Relaxed surfaces of LiAlTiSe4 (I-4)

Miller indices refer to the conventional cell with roughly a = 5.9 Å, c = 10.2 Å. A slab's termination, or an adsorbate's site, needn't be the most stable one. Unless it was free, the lattice is the bulk crystal's, which may come from another functional.

A (101) slab (3 Al, 3 Li, 12 Se and 3 Ti atoms), relaxed in r2SCAN with the first 7 atoms held:
21
Lattice="5.863 0 0 -2.9315 6.0638 0 0 0 28.7046" pbc="T T F"
Se 1.517 0.448 12.482
Al 0 4.647 12.997
Se 4.511 2.751 13.566
Ti 0 0.906 14.28
Se 1.414 5.204 14.85
Li 2.931 3.229 15.563
Se 1.352 1.284 16.222
Se 1.159 4.442 7.339
Se 1.221 0.754 8.591
Al 2.024 2.964 8.974
Ti -0.344 4.896 9.102
Se 4.3 2.854 9.467
Li -0.319 0.763 10.695
Se 1.307 4.522 10.912
Se -1.408 3.675 17.499
Al -0.052 1.856 18.19
Se 1.573 5.987 18.606
Ti 2.933 4.113 19.373
Se 1.377 2.353 20.005
Li 2.695 0.21 20.37
Se -1.71 4.459 21.252

A (112) slab (4 Al, 4 Li, 16 Se and 4 Ti atoms), relaxed in r2SCAN with the first 7 atoms held:
28
Lattice="6.7352 0 0 0 8.2915 0 0 0 27.7566" pbc="T T F"
Se 0.568 2.19 13.872
Se 0.514 6.102 13.941
Se 4.07 8.248 13.885
Se 3.926 4.189 14.069
Li 1.632 0 14.758
Al 1.632 4.146 14.758
Ti 4.999 6.219 14.758
Se 5.826 6.184 7.279
Se 2.631 8.129 7.334
Se 2.454 4.159 7.578
Ti 3.537 6.247 8.203
Li 0.312 8.207 8.235
Al 0.49 4.84 8.535
Se 6.546 4.11 10.647
Se 3.158 6.325 10.619
Se 3.048 1.965 10.679
Se 6.457 0.093 10.757
Ti 0.821 2.087 11.494
Li 4.108 4.176 11.507
Al 4.161 8.285 11.48
Se 1.515 4.18 17.118
Se 4.734 6.393 17.146
Se 1.382 0.03 17.289
Al 5.815 0.147 17.416
Se 4.763 2.111 17.969
Ti 2.294 2.15 18.176
Li 6.502 3.732 18.901
Se 1.531 2.463 20.271

A (213) slab (5 Al, 5 Li, 20 Se and 5 Ti atoms), relaxed in r2SCAN with the first 15 atoms held:
35
Lattice="6.7352 0 0 2.5518 12.8592 0 0 0 26.6419" pbc="T T F"
Li 0 0 11.166
Se 2.295 4.227 11.563
Se 5.618 6.109 11.926
Al 6.735 4.01 12.219
Se 2.439 8.199 12.417
Ti 3.368 6.015 12.746
Se 5.671 10.362 12.972
Li 6.735 8.019 13.273
Se 9.03 12.247 13.67
Se 3.066 1.269 14.032
Al 6.735 12.029 14.326
Se 6.622 3.359 14.523
Ti 0.816 1.175 14.853
Se 3.119 5.523 15.079
Li 4.183 3.18 15.379
Se 6.075 1.073 7.404
Se 2.789 3.116 7.953
Se 6.325 4.957 8.058
Ti 7.144 2.913 8.567
Al 4.252 1.501 8.789
Li 4.218 4.679 9.433
Se 5.486 8.979 9.646
Se 2.213 10.821 9.834
Se 5.606 12.765 10.116
Se 5.894 2.342 10.716
Ti 6.679 10.725 10.694
Al 3.81 9.665 11.172
Se 6.482 7.274 15.659
Al 4.21 7.432 15.968
Se 6.562 11.35 16.566
Se 0.571 0.826 17.074
Ti 7.345 9.099 17.127
Se 3.116 8.979 17.223
Li 4.128 11.369 17.207
Se 6.59 8.816 19.178
